Relaxed structures from a DFT study of the Σ35 (513)[11-2] symmetric tilt grain boundary in fcc Cu

They can include metastable forms and reference structures, such as a clean host or a free molecule. Learned potentials proposed many of the starting structures, and made any amorphous part.

One form of the boundary (Cu40), relaxed in r2SCAN:
{"group": "P2_1/m", "cell": {"a": 4.379, "b": 24.682, "c": 4.379, "beta": 99.59}, "sites": [["Cu", "2e", 0.0864, 0.25, 0.3845], ["Cu", "2e", 0.2064, 0.75, 0.1455], ["Cu", "4f", 0.0859, 0.1372, 0.5087], ["Cu", "4f", 0.1141, 0.0378, 0.6836], ["Cu", "4f", 0.1427, 0.56, 0.8549], ["Cu", "4f", 0.1763, 0.656, 0.0205], ["Cu", "4f", 0.3031, 0.2026, 0.9], ["Cu", "4f", 0.342, 0.1084, 0.062], ["Cu", "4f", 0.3719, 0.0113, 0.2307], ["Cu", "4f", 0.4002, 0.5873, 0.4031], ["Cu", "4f", 0.4209, 0.6897, 0.5712]]}

One form of the boundary (Cu40), relaxed in r2SCAN:
{"group": "P2_1/m", "cell": {"a": 4.379, "b": 24.682, "c": 4.379, "beta": 99.59}, "sites": [["Cu", "2e", 0.0864, 0.75, 0.8846], ["Cu", "2e", 0.2064, 0.25, 0.6454], ["Cu", "4f", 0.0859, 0.6372, 0.0087], ["Cu", "4f", 0.1141, 0.5378, 0.1837], ["Cu", "4f", 0.1427, 0.06, 0.3548], ["Cu", "4f", 0.1763, 0.156, 0.5204], ["Cu", "4f", 0.3032, 0.7026, 0.4], ["Cu", "4f", 0.342, 0.6084, 0.5621], ["Cu", "4f", 0.3719, 0.5113, 0.7307], ["Cu", "4f", 0.4002, 0.0873, 0.9031], ["Cu", "4f", 0.4209, 0.1897, 0.0711]]}

The cleaved cell (Cu40), relaxed in r2SCAN:
40
Lattice="4.3793 0 0 -0.7299 4.318 0 0 0 37.6819" pbc="T T F"
Cu 3.657 1.377 7.057
Cu 1.47 2.466 7.564
Cu 3.654 3.582 8.098
Cu 2.174 0.351 8.684
Cu 0.017 1.474 9.343
Cu 2.198 2.599 9.942
Cu 0.009 3.704 10.545
Cu 2.918 0.502 11.129
Cu 0.734 1.609 11.754
Cu 2.918 2.724 12.343
Cu 0.743 3.833 12.979
Cu 3.65 0.628 13.542
Cu 1.48 1.738 14.204
Cu 3.638 2.852 14.74
Cu 1.491 3.957 15.437
Cu -0.028 0.768 15.913
Cu 2.207 1.831 16.727
Cu -0.053 3.016 17.064
Cu 0.523 0.9 18.233
Cu 2.059 3.954 18.226
Cu -0.04 3.017 19.408
Cu 2.218 1.829 19.734
Cu -0.02 0.769 20.551
Cu 1.5 3.958 21.032
Cu 3.644 2.851 21.734
Cu 1.485 1.738 22.265
Cu 3.658 0.629 22.923
Cu 0.751 3.835 23.491
Cu 2.93 2.725 24.126
Cu 0.748 1.613 24.708
Cu 2.929 0.504 25.331
Cu 0.01 3.706 25.93
Cu 2.197 2.599 26.547
Cu 0.016 1.484 27.138
Cu 2.205 0.377 27.735
Cu 3.672 3.57 28.339
Cu 1.452 2.449 28.995
Cu 3.661 1.36 29.583
Cu 1.477 0.244 30.114
Cu 2.935 3.474 30.624
